Relaxed structures from a DFT study of P substituting for Si at the (103)[010] symmetric tilt grain boundary in C11b WSi2

They can include metastable forms and reference structures, such as a clean host or a free molecule. Learned potentials proposed many of the starting structures, and made any amorphous part.

A periodic cell (PSi139W70), relaxed in r2SCAN with the first 15 atoms held:
210
Lattice="8.029 -6.1993 0 8.029 6.1993 0 0 0 28.3494" pbc="T T T"
Si 8.029 -5.702 0
W 6.423 -3.681 0
W 9.635 -3.681 0
Si 4.817 -1.635 0
Si 8.029 -1.635 0
Si 11.241 -1.635 0
Si 3.212 0.497 0
Si 6.423 0.497 0
Si 9.635 0.497 0
Si 12.846 0.497 0
W 4.817 2.518 0
W 8.029 2.518 0
W 11.241 2.518 0
Si 6.423 4.564 0
Si 9.635 4.564 0
Si 8.029 -4.107 2.028
Si 3.212 -2.024 2.026
Si 6.423 -2.024 2.025
Si 9.635 -2.024 2.025
Si 12.846 -2.024 2.026
W 1.605 0.031 2.044
W 4.816 0.031 2.044
W 8.028 0.031 2.043
W 11.24 0.031 2.044
W 14.451 0.031 2.043
Si 3.211 2.092 2.028
Si 6.423 2.092 2.028
Si 9.635 2.092 2.028
Si 12.846 2.092 2.028
Si 8.029 4.176 2.025
Si 3.211 -0.396 4.048
Si 6.423 -0.396 4.048
Si 9.635 -0.397 4.048
Si 12.846 -0.396 4.048
Si 8.029 5.803 4.048
Si 6.423 -4.512 4.062
Si 9.635 -4.512 4.062
W 4.817 -2.453 4.053
W 8.029 -2.453 4.053
W 11.24 -2.453 4.053
Si 4.818 1.687 4.062
Si 8.029 1.687 4.062
Si 11.241 1.687 4.062
W 6.423 3.747 4.053
W 9.634 3.747 4.052
W 8.028 -4.947 6.077
Si 6.422 -2.886 6.063
Si 9.634 -2.885 6.062
Si 1.605 -0.807 6.083
Si 4.817 -0.806 6.082
Si 8.029 -0.806 6.083
Si 11.24 -0.806 6.083
Si 14.452 -0.806 6.082
W 3.211 1.253 6.077
W 6.423 1.253 6.076
W 9.634 1.252 6.077
W 12.846 1.253 6.076
Si 4.817 3.314 6.063
Si 8.029 3.314 6.062
Si 11.24 3.314 6.062
Si 4.814 -3.3 8.105
Si 8.027 -3.301 8.105
Si 11.241 -3.301 8.105
W 3.211 -1.24 8.097
W 6.423 -1.239 8.095
W 9.634 -1.24 8.097
W 12.846 -1.239 8.095
Si 1.605 0.819 8.085
Si 4.817 0.819 8.086
Si 8.029 0.82 8.087
Si 11.24 0.82 8.087
Si 14.451 0.819 8.086
Si 6.425 2.9 8.105
Si 9.634 2.899 8.108
W 8.029 4.96 8.097
Si 8.031 -5.794 10.12
W 6.421 -3.733 10.117
W 9.634 -3.735 10.121
Si 4.817 -1.675 10.107
Si 8.027 -1.674 10.107
Si 11.241 -1.674 10.107
Si 3.208 0.406 10.12
Si 6.425 0.41 10.12
Si 9.634 0.41 10.122
Si 12.844 0.409 10.12
W 4.819 2.466 10.117
W 8.03 2.467 10.123
W 11.239 2.467 10.123
Si 6.422 4.524 10.107
Si 9.634 4.528 10.112
Si 8.004 -4.154 12.118
Si 3.208 -2.075 12.145
Si 6.421 -2.078 12.146
Si 9.634 -2.078 12.136
Si 12.848 -2.078 12.146
W 1.605 -0.002 12.138
W 4.815 -0.017 12.126
W 8.028 -0.022 12.13
W 11.24 -0.022 12.13
W 14.454 -0.017 12.126
Si 3.235 2.045 12.118
Si 6.424 2.037 12.146
Si 9.634 2.037 12.148
Si 12.844 2.037 12.146
Si 8.031 4.124 12.145
Si 6.423 -4.566 14.175
P 9.635 -4.561 14.175
W 4.825 -2.507 14.175
W 8.047 -2.544 14.175
W 11.222 -2.544 14.175
Si 3.239 -0.488 14.175
Si 6.421 -0.482 14.175
Si 9.634 -0.491 14.175
Si 12.847 -0.482 14.175
Si 4.817 1.634 14.175
Si 8.03 1.642 14.175
Si 11.239 1.642 14.175
W 6.416 3.693 14.175
W 9.635 3.705 14.175
Si 8.001 5.711 14.175
Si 8.005 -4.155 16.232
Si 3.209 -2.075 16.205
Si 6.421 -2.078 16.204
Si 9.635 -2.078 16.215
Si 12.848 -2.078 16.204
W 1.606 -0.002 16.212
W 4.816 -0.017 16.223
W 8.029 -0.022 16.22
W 11.242 -0.022 16.22
W 14.455 -0.017 16.224
Si 3.235 2.045 16.232
Si 6.425 2.036 16.204
Si 9.635 2.037 16.201
Si 12.844 2.036 16.204
Si 8.032 4.124 16.205
Si 8.032 -5.794 18.229
W 6.421 -3.733 18.233
W 9.635 -3.736 18.228
Si 4.818 -1.675 18.242
Si 8.028 -1.674 18.243
Si 11.241 -1.674 18.243
Si 3.209 0.405 18.229
Si 6.425 0.409 18.229
Si 9.635 0.41 18.228
Si 12.844 0.409 18.229
W 4.82 2.466 18.233
W 8.03 2.467 18.227
W 11.239 2.467 18.227
Si 6.422 4.524 18.242
Si 9.635 4.528 18.238
Si 4.815 -3.3 20.245
Si 8.028 -3.301 20.244
Si 11.242 -3.301 20.244
Si 6.426 2.9 20.245
Si 9.635 2.899 20.242
W 3.212 -1.24 20.253
W 6.423 -1.239 20.255
W 9.635 -1.24 20.253
W 12.847 -1.239 20.255
Si 1.606 0.819 20.265
Si 4.818 0.819 20.263
Si 8.029 0.82 20.263
Si 11.24 0.819 20.263
Si 14.452 0.819 20.263
W 8.029 4.96 20.253
W 8.029 -4.947 22.273
Si 6.423 -2.886 22.287
Si 9.635 -2.885 22.287
Si 1.606 -0.806 22.267
Si 4.818 -0.806 22.267
Si 8.029 -0.806 22.267
Si 11.241 -0.806 22.267
Si 14.452 -0.806 22.267
W 3.212 1.253 22.273
W 6.424 1.253 22.274
W 9.635 1.253 22.273
W 12.846 1.253 22.274
Si 4.818 3.314 22.287
Si 8.03 3.314 22.287
Si 11.24 3.314 22.287
Si 6.423 -4.512 24.288
Si 9.635 -4.512 24.288
W 4.817 -2.453 24.297
W 8.029 -2.453 24.297
W 11.241 -2.453 24.297
Si 3.212 -0.396 24.302
Si 6.424 -0.396 24.302
Si 9.635 -0.396 24.301
Si 12.847 -0.396 24.302
Si 4.818 1.688 24.288
Si 8.029 1.687 24.288
Si 11.241 1.687 24.288
W 6.423 3.747 24.297
W 9.635 3.747 24.297
Si 8.029 5.803 24.302
Si 8.029 -4.107 26.321
Si 3.212 -2.024 26.324
Si 6.424 -2.024 26.324
Si 9.635 -2.024 26.324
Si 12.847 -2.024 26.324
W 1.606 0.031 26.306
W 4.817 0.031 26.306
W 8.029 0.031 26.306
W 11.24 0.031 26.306
W 14.452 0.031 26.306
Si 3.212 2.092 26.321
Si 6.424 2.092 26.321
Si 9.635 2.092 26.321
Si 12.847 2.092 26.321
Si 8.029 4.176 26.324

A periodic cell (PSi139W70), relaxed in r2SCAN with the first 15 atoms held:
210
Lattice="8.029 -6.1993 0 8.029 6.1993 0 0 0 28.3494" pbc="T T T"
Si 8.029 -5.702 0
W 6.423 -3.681 0
W 9.635 -3.681 0
Si 4.817 -1.635 0
Si 8.029 -1.635 0
Si 11.241 -1.635 0
Si 3.212 0.497 0
Si 6.423 0.497 0
Si 9.635 0.497 0
Si 12.846 0.497 0
W 4.817 2.518 0
W 8.029 2.518 0
W 11.241 2.518 0
Si 6.423 4.564 0
Si 9.635 4.564 0
Si 8.029 -4.107 2.028
Si 3.212 -2.024 2.025
Si 6.423 -2.024 2.025
Si 9.635 -2.024 2.025
Si 12.846 -2.024 2.025
W 1.605 0.03 2.044
W 4.816 0.03 2.043
W 8.028 0.03 2.043
W 11.24 0.031 2.044
W 14.452 0.03 2.043
Si 3.211 2.092 2.028
Si 6.423 2.092 2.028
Si 9.635 2.092 2.028
Si 12.847 2.092 2.028
Si 8.029 4.175 2.025
Si 3.211 -0.397 4.048
Si 6.423 -0.397 4.047
Si 9.635 -0.397 4.047
Si 12.847 -0.397 4.047
Si 8.03 5.802 4.048
Si 6.424 -4.513 4.062
Si 9.635 -4.513 4.062
W 4.817 -2.454 4.052
W 8.029 -2.454 4.053
W 11.24 -2.454 4.053
Si 4.817 1.686 4.062
Si 8.029 1.686 4.062
Si 11.241 1.686 4.062
W 6.423 3.746 4.052
W 9.635 3.746 4.053
W 8.03 -4.948 6.078
Si 6.423 -2.887 6.062
Si 9.634 -2.887 6.062
Si 1.606 -0.807 6.083
Si 4.814 -0.807 6.08
Si 8.028 -0.808 6.08
Si 11.241 -0.808 6.08
Si 14.455 -0.807 6.08
W 3.21 1.252 6.078
W 6.422 1.252 6.076
W 9.634 1.251 6.077
W 12.847 1.252 6.076
Si 4.817 3.312 6.062
Si 8.029 3.313 6.062
Si 11.24 3.313 6.062
Si 4.817 -3.302 8.106
Si 8.032 -3.304 8.109
Si 11.237 -3.304 8.109
W 3.21 -1.241 8.097
W 6.42 -1.24 8.092
W 9.635 -1.242 8.094
W 12.849 -1.24 8.092
Si 1.605 0.821 8.092
Si 4.817 0.818 8.087
Si 8.027 0.818 8.084
Si 11.242 0.818 8.084
Si 14.452 0.818 8.087
Si 6.423 2.897 8.106
Si 9.634 2.898 8.106
W 8.03 4.959 8.097
Si 8.032 -5.789 10.121
W 6.425 -3.735 10.121
W 9.634 -3.722 10.137
Si 4.815 -1.676 10.107
Si 8.01 -1.668 10.087
Si 11.258 -1.668 10.087
Si 3.208 0.41 10.121
Si 6.423 0.406 10.122
Si 9.634 0.411 10.106
Si 12.846 0.406 10.121
W 4.814 2.464 10.121
W 8.027 2.462 10.122
W 11.242 2.462 10.122
Si 6.424 4.524 10.107
Si 9.634 4.521 10.11
Si 3.211 -2.081 12.147
Si 6.414 -2.084 12.143
Si 12.855 -2.084 12.143
W 1.606 -0.016 12.126
W 4.825 -0.02 12.128
W 8.05 -0.045 12.111
W 11.219 -0.045 12.111
W 14.444 -0.02 12.128
Si 6.424 2.031 12.147
Si 9.634 2.027 12.146
Si 12.844 2.031 12.147
Si 8.029 4.118 12.147
Si 8.01 -4.184 12.153
P 9.634 -2.06 12.164
Si 3.23 2.016 12.153
W 8.048 -2.497 14.148
W 11.221 -2.497 14.148
Si 6.418 -4.559 14.18
Si 9.634 -4.568 14.179
W 4.821 -2.508 14.175
Si 3.213 -0.484 14.177
Si 6.425 -0.479 14.176
Si 12.844 -0.479 14.176
Si 9.634 -0.445 14.218
Si 4.822 1.641 14.18
Si 8.025 1.637 14.173
Si 11.244 1.637 14.173
W 6.42 3.691 14.175
W 9.635 3.69 14.174
Si 8.026 5.715 14.177
Si 8.028 -4.157 16.201
Si 3.211 -2.078 16.207
Si 6.42 -2.073 16.206
Si 9.634 -2.071 16.206
Si 12.849 -2.073 16.206
W 1.606 -0.015 16.219
W 4.814 -0.015 16.227
W 8.024 -0.013 16.23
W 11.246 -0.013 16.23
W 14.456 -0.015 16.227
Si 3.212 2.042 16.201
Si 6.422 2.038 16.207
Si 9.634 2.04 16.207
Si 12.847 2.038 16.207
Si 8.029 4.121 16.207
Si 8.029 -5.789 18.227
W 6.425 -3.73 18.228
W 9.635 -3.73 18.225
Si 4.816 -1.673 18.242
Si 8.028 -1.671 18.244
Si 11.241 -1.671 18.244
Si 3.211 0.41 18.227
Si 6.42 0.412 18.233
Si 9.635 0.411 18.234
Si 12.849 0.412 18.233
W 4.815 2.469 18.228
W 8.029 2.467 18.232
W 11.241 2.467 18.232
Si 6.423 4.527 18.242
Si 9.634 4.526 18.242
Si 4.817 -3.299 20.243
Si 8.03 -3.298 20.243
Si 11.24 -3.298 20.242
Si 6.423 2.901 20.243
Si 9.635 2.9 20.243
W 3.211 -1.237 20.255
W 6.423 -1.238 20.256
W 9.635 -1.238 20.256
W 12.847 -1.238 20.256
Si 1.606 0.822 20.262
Si 4.816 0.822 20.263
Si 8.029 0.821 20.264
Si 11.241 0.821 20.264
Si 14.453 0.822 20.263
W 8.03 4.962 20.255
W 8.029 -4.945 22.274
Si 6.423 -2.884 22.287
Si 9.635 -2.884 22.287
Si 1.606 -0.805 22.267
Si 4.817 -0.805 22.267
Si 8.029 -0.804 22.268
Si 11.241 -0.804 22.268
Si 14.453 -0.805 22.267
W 3.211 1.255 22.274
W 6.423 1.254 22.274
W 9.635 1.254 22.275
W 12.847 1.254 22.274
Si 4.817 3.315 22.287
Si 8.029 3.315 22.287
Si 11.241 3.315 22.287
Si 6.424 -4.511 24.288
Si 9.635 -4.511 24.288
W 4.817 -2.452 24.298
W 8.029 -2.452 24.298
W 11.24 -2.452 24.298
Si 3.212 -0.395 24.301
Si 6.423 -0.395 24.302
Si 9.635 -0.395 24.302
Si 12.847 -0.395 24.302
Si 4.817 1.688 24.288
Si 8.029 1.688 24.288
Si 11.241 1.688 24.288
W 6.423 3.748 24.298
W 9.635 3.748 24.298
Si 8.029 5.804 24.301
Si 8.029 -4.107 26.321
Si 3.212 -2.023 26.324
Si 6.424 -2.023 26.324
Si 9.635 -2.023 26.324
Si 12.847 -2.023 26.324
W 1.605 0.031 26.307
W 4.817 0.032 26.307
W 8.029 0.032 26.307
W 11.24 0.031 26.307
W 14.452 0.032 26.307
Si 3.212 2.093 26.321
Si 6.423 2.093 26.321
Si 9.635 2.093 26.321
Si 12.847 2.093 26.321
Si 8.029 4.176 26.324

A periodic cell (PSi139W70), relaxed in r2SCAN with the first 15 atoms held:
210
Lattice="8.029 -6.1993 0 8.029 6.1993 0 0 0 28.3494" pbc="T T T"
Si 8.029 -5.702 0
W 6.423 -3.681 0
W 9.635 -3.681 0
Si 4.817 -1.635 0
Si 8.029 -1.635 0
Si 11.241 -1.635 0
Si 3.212 0.497 0
Si 6.423 0.497 0
Si 9.635 0.497 0
Si 12.846 0.497 0
W 4.817 2.518 0
W 8.029 2.518 0
W 11.241 2.518 0
Si 6.423 4.564 0
Si 9.635 4.564 0
Si 8.029 -4.106 2.027
Si 3.211 -2.023 2.025
Si 6.423 -2.023 2.025
Si 9.635 -2.023 2.025
Si 12.846 -2.023 2.024
W 1.605 0.032 2.042
W 4.816 0.032 2.043
W 8.028 0.031 2.042
W 11.239 0.032 2.043
W 14.451 0.032 2.042
Si 3.211 2.093 2.027
Si 6.423 2.093 2.027
Si 9.634 2.093 2.027
Si 12.846 2.093 2.027
Si 8.029 4.176 2.024
Si 3.211 -0.395 4.046
Si 6.423 -0.395 4.047
Si 9.634 -0.395 4.047
Si 12.845 -0.395 4.046
Si 8.028 5.804 4.046
Si 6.423 -4.511 4.061
Si 9.635 -4.511 4.06
W 4.817 -2.451 4.052
W 8.028 -2.452 4.052
W 11.24 -2.451 4.052
Si 4.817 1.689 4.06
Si 8.029 1.688 4.061
Si 11.24 1.689 4.061
W 6.422 3.748 4.051
W 9.634 3.748 4.051
W 8.028 -4.944 6.075
Si 6.422 -2.883 6.061
Si 9.634 -2.883 6.061
Si 1.606 -0.805 6.079
Si 4.817 -0.804 6.08
Si 8.028 -0.804 6.082
Si 11.24 -0.804 6.08
Si 14.451 -0.805 6.079
W 3.21 1.255 6.075
W 6.422 1.254 6.076
W 9.634 1.254 6.076
W 12.846 1.255 6.075
Si 4.817 3.316 6.061
Si 8.028 3.314 6.059
Si 11.239 3.316 6.061
Si 4.814 -3.297 8.103
Si 8.028 -3.298 8.106
Si 11.242 -3.296 8.103
W 3.212 -1.236 8.092
W 6.421 -1.239 8.096
W 9.635 -1.239 8.096
W 12.843 -1.236 8.092
Si 1.608 0.823 8.08
Si 4.816 0.822 8.087
Si 8.028 0.823 8.087
Si 11.239 0.822 8.087
Si 14.447 0.823 8.08
Si 6.421 2.901 8.105
Si 9.634 2.901 8.106
W 8.028 4.958 8.086
Si 8.028 -5.815 10.076
W 6.437 -3.731 10.131
W 9.618 -3.731 10.13
Si 4.815 -1.672 10.105
Si 8.027 -1.659 10.103
Si 11.239 -1.672 10.105
Si 3.208 0.41 10.12
Si 6.419 0.415 10.125
Si 9.636 0.415 10.125
Si 12.847 0.41 10.12
W 4.812 2.47 10.119
W 8.028 2.469 10.123
W 11.243 2.47 10.119
Si 6.418 4.526 10.106
Si 9.637 4.526 10.106
P 8.027 -4.179 12.098
Si 3.208 -2.072 12.149
Si 6.4 -2.06 12.139
Si 9.655 -2.06 12.139
Si 12.848 -2.072 12.148
W 1.585 0.017 12.107
W 4.81 -0.014 12.127
W 8.027 -0.021 12.132
W 11.244 -0.014 12.127
W 14.47 0.017 12.106
Si 8.027 4.134 12.149
Si 3.219 2.043 12.151
Si 6.422 2.042 12.15
Si 9.633 2.042 12.15
Si 12.836 2.043 12.151
W 8.028 -2.529 14.148
Si 6.429 -4.585 14.189
Si 9.628 -4.584 14.189
W 4.818 -2.506 14.172
W 11.238 -2.506 14.172
Si 3.208 -0.476 14.179
Si 6.427 -0.487 14.179
Si 9.628 -0.487 14.179
Si 12.847 -0.476 14.179
Si 4.813 1.644 14.179
Si 11.243 1.644 14.179
Si 8.028 1.652 14.178
W 6.423 3.707 14.171
W 9.633 3.707 14.172
Si 8.027 5.75 14.193
Si 8.028 -4.18 16.204
Si 3.215 -2.077 16.207
Si 6.429 -2.086 16.2
Si 9.627 -2.086 16.2
Si 12.842 -2.076 16.207
W 1.612 -0.021 16.246
W 4.825 -0.018 16.224
W 8.029 -0.019 16.218
W 11.233 -0.018 16.224
W 14.446 -0.021 16.245
Si 3.211 2.033 16.205
Si 6.422 2.041 16.204
Si 9.634 2.04 16.204
Si 12.845 2.033 16.206
Si 8.028 4.127 16.209
Si 8.028 -5.793 18.239
W 6.424 -3.736 18.233
W 9.633 -3.736 18.233
Si 4.82 -1.677 18.24
Si 8.028 -1.677 18.239
Si 11.237 -1.677 18.24
Si 3.214 0.406 18.234
Si 6.424 0.408 18.227
Si 9.633 0.408 18.227
Si 12.842 0.406 18.234
W 4.816 2.464 18.231
W 8.029 2.466 18.23
W 11.241 2.464 18.231
Si 6.421 4.523 18.247
Si 9.636 4.523 18.247
Si 4.818 -3.302 20.243
Si 8.029 -3.303 20.243
Si 11.24 -3.302 20.243
Si 6.422 2.897 20.244
Si 9.635 2.897 20.244
W 3.214 -1.241 20.259
W 6.424 -1.241 20.256
W 9.633 -1.241 20.256
W 12.843 -1.241 20.259
Si 1.606 0.817 20.265
Si 4.818 0.818 20.263
Si 8.029 0.818 20.262
Si 11.239 0.818 20.264
Si 14.451 0.817 20.265
W 8.029 4.958 20.26
W 8.029 -4.948 22.276
Si 6.423 -2.887 22.287
Si 9.634 -2.887 22.287
Si 1.607 -0.808 22.269
Si 4.818 -0.808 22.268
Si 8.029 -0.808 22.267
Si 11.239 -0.808 22.268
Si 14.451 -0.808 22.269
W 3.212 1.251 22.276
W 6.423 1.251 22.276
W 9.634 1.251 22.276
W 12.846 1.251 22.276
Si 4.817 3.312 22.287
Si 8.029 3.312 22.288
Si 11.241 3.312 22.287
Si 6.423 -4.513 24.288
Si 9.635 -4.513 24.288
W 4.818 -2.454 24.299
W 8.029 -2.454 24.299
W 11.24 -2.454 24.299
Si 3.212 -0.398 24.302
Si 6.423 -0.398 24.302
Si 9.635 -0.398 24.302
Si 12.846 -0.398 24.302
Si 4.818 1.686 24.288
Si 8.029 1.686 24.288
Si 11.241 1.686 24.288
W 6.423 3.745 24.299
W 9.635 3.745 24.299
Si 8.029 5.801 24.302
Si 8.029 -4.108 26.321
Si 3.212 -2.025 26.324
Si 6.424 -2.025 26.324
Si 9.635 -2.025 26.324
Si 12.847 -2.025 26.324
W 1.606 0.03 26.308
W 4.817 0.03 26.308
W 8.029 0.03 26.307
W 11.24 0.03 26.308
W 14.452 0.03 26.308
Si 3.212 2.092 26.321
Si 6.423 2.092 26.321
Si 9.635 2.092 26.321
Si 12.847 2.092 26.321
Si 8.029 4.174 26.324

A periodic cell (PSi139W70), relaxed in r2SCAN with the first 15 atoms held:
210
Lattice="8.029 -6.1993 0 8.029 6.1993 0 0 0 28.3494" pbc="T T T"
Si 8.029 -5.702 0
W 6.423 -3.681 0
W 9.635 -3.681 0
Si 4.817 -1.635 0
Si 8.029 -1.635 0
Si 11.241 -1.635 0
Si 3.212 0.497 0
Si 6.423 0.497 0
Si 9.635 0.497 0
Si 12.846 0.497 0
W 4.817 2.518 0
W 8.029 2.518 0
W 11.241 2.518 0
Si 6.423 4.564 0
Si 9.635 4.564 0
Si 8.029 -4.107 2.027
Si 3.212 -2.024 2.024
Si 6.423 -2.025 2.024
Si 9.635 -2.025 2.024
Si 12.846 -2.025 2.024
W 1.605 0.031 2.04
W 4.817 0.031 2.04
W 8.028 0.031 2.039
W 11.24 0.031 2.04
W 14.452 0.031 2.04
Si 3.212 2.093 2.027
Si 6.423 2.093 2.027
Si 9.635 2.093 2.027
Si 12.846 2.093 2.027
Si 8.029 4.175 2.024
W 4.817 -2.453 4.049
W 8.028 -2.452 4.047
W 11.241 -2.452 4.048
Si 3.211 -0.397 4.046
Si 6.423 -0.397 4.045
Si 9.635 -0.397 4.045
Si 12.847 -0.397 4.045
W 6.423 3.747 4.049
W 9.635 3.747 4.049
Si 8.029 5.803 4.046
Si 6.424 -4.512 4.059
Si 9.635 -4.512 4.059
Si 4.817 1.687 4.059
Si 8.029 1.687 4.059
Si 11.241 1.687 4.06
W 8.028 -4.946 6.071
Si 6.422 -2.885 6.06
Si 9.634 -2.885 6.059
Si 1.606 -0.806 6.08
Si 4.816 -0.806 6.079
Si 8.027 -0.806 6.077
Si 11.242 -0.806 6.077
Si 14.454 -0.806 6.079
W 3.212 1.253 6.071
W 6.422 1.253 6.071
W 9.634 1.254 6.07
W 12.847 1.253 6.071
Si 4.818 3.314 6.06
Si 8.029 3.314 6.061
Si 11.24 3.314 6.061
Si 4.817 -3.299 8.104
Si 8.028 -3.299 8.102
Si 11.241 -3.299 8.102
W 3.21 -1.238 8.092
W 6.418 -1.238 8.086
W 9.634 -1.238 8.081
W 12.851 -1.238 8.086
Si 1.605 0.821 8.084
Si 4.816 0.822 8.085
Si 8.028 0.821 8.081
Si 11.241 0.821 8.081
Si 14.452 0.822 8.085
Si 6.423 2.901 8.104
Si 9.634 2.9 8.104
W 8.03 4.962 8.092
Si 8.03 -5.786 10.121
W 6.422 -3.73 10.118
W 9.634 -3.731 10.113
Si 4.814 -1.672 10.108
Si 8.024 -1.668 10.093
Si 11.245 -1.668 10.093
Si 3.209 0.414 10.121
Si 6.422 0.408 10.116
Si 9.634 0.406 10.103
Si 12.846 0.408 10.116
W 4.818 2.469 10.118
W 8.029 2.468 10.112
W 11.24 2.468 10.112
Si 6.425 4.527 10.108
Si 9.634 4.527 10.11
Si 8.027 -4.152 12.148
Si 3.21 -2.079 12.145
Si 6.42 -2.069 12.143
Si 9.634 -2.077 12.098
Si 12.849 -2.069 12.143
W 1.606 -0.01 12.132
W 4.812 -0.011 12.126
W 8.033 -0.015 12.098
W 11.236 -0.015 12.097
W 14.457 -0.011 12.126
Si 3.212 2.047 12.148
Si 6.425 2.037 12.142
Si 9.634 2.03 12.138
Si 12.843 2.037 12.141
Si 8.03 4.12 12.145
Si 6.414 -4.553 14.175
Si 9.634 -4.533 14.175
W 4.821 -2.504 14.175
W 8.049 -2.452 14.175
W 11.22 -2.453 14.175
Si 3.208 -0.482 14.175
Si 6.415 -0.459 14.175
P 9.634 -0.506 14.175
Si 12.852 -0.458 14.175
Si 4.825 1.647 14.175
Si 8.028 1.632 14.175
Si 11.241 1.631 14.175
W 6.418 3.696 14.175
W 9.634 3.686 14.175
Si 8.031 5.717 14.175
Si 8.027 -4.152 16.201
Si 3.21 -2.079 16.205
Si 6.42 -2.069 16.207
Si 12.849 -2.069 16.207
W 1.606 -0.01 16.217
W 4.812 -0.011 16.224
W 14.457 -0.011 16.223
Si 3.212 2.047 16.201
Si 6.425 2.037 16.208
Si 9.634 2.03 16.212
Si 12.843 2.037 16.208
Si 8.03 4.12 16.205
Si 9.634 -2.077 16.251
W 8.033 -0.015 16.252
W 11.236 -0.015 16.252
Si 8.03 -5.786 18.228
W 6.422 -3.73 18.231
W 9.634 -3.731 18.236
Si 4.814 -1.672 18.242
Si 3.209 0.413 18.228
Si 6.422 0.407 18.234
Si 9.634 0.406 18.247
Si 12.846 0.407 18.233
W 4.818 2.469 18.231
W 8.029 2.468 18.237
W 11.24 2.468 18.237
Si 6.425 4.527 18.242
Si 9.634 4.526 18.24
Si 8.024 -1.669 18.257
Si 11.245 -1.668 18.257
Si 4.817 -3.299 20.246
Si 8.028 -3.299 20.248
Si 11.241 -3.299 20.248
Si 6.423 2.901 20.246
Si 9.634 2.9 20.246
W 3.211 -1.238 20.258
W 6.418 -1.238 20.263
W 9.635 -1.238 20.269
W 12.851 -1.238 20.263
Si 1.605 0.821 20.266
Si 4.816 0.822 20.265
Si 8.028 0.821 20.269
Si 11.241 0.821 20.269
Si 14.452 0.822 20.265
W 8.03 4.962 20.258
W 8.028 -4.946 22.279
Si 6.422 -2.885 22.29
Si 9.634 -2.885 22.291
Si 1.606 -0.806 22.269
Si 4.816 -0.805 22.271
Si 8.027 -0.805 22.272
Si 11.242 -0.805 22.272
Si 14.454 -0.805 22.271
W 3.211 1.254 22.279
W 6.422 1.253 22.279
W 9.634 1.254 22.28
W 12.847 1.253 22.279
Si 4.818 3.315 22.29
Si 8.029 3.314 22.289
Si 11.24 3.315 22.289
Si 6.424 -4.512 24.29
Si 9.635 -4.512 24.29
W 4.817 -2.452 24.301
W 8.028 -2.452 24.302
W 11.241 -2.452 24.302
Si 3.211 -0.396 24.304
Si 6.423 -0.396 24.304
Si 9.635 -0.396 24.305
Si 12.847 -0.396 24.304
Si 4.817 1.688 24.29
Si 8.029 1.688 24.29
Si 11.241 1.688 24.29
W 6.423 3.747 24.301
W 9.635 3.747 24.301
Si 8.029 5.803 24.304
Si 8.029 -4.107 26.323
Si 3.212 -2.024 26.325
Si 6.423 -2.024 26.325
Si 9.635 -2.025 26.326
Si 12.847 -2.024 26.325
W 1.605 0.031 26.31
W 4.817 0.031 26.31
W 8.028 0.031 26.31
W 11.24 0.031 26.31
W 14.452 0.031 26.309
Si 3.212 2.093 26.323
Si 6.423 2.093 26.323
Si 9.635 2.093 26.322
Si 12.847 2.093 26.322
Si 8.029 4.175 26.325
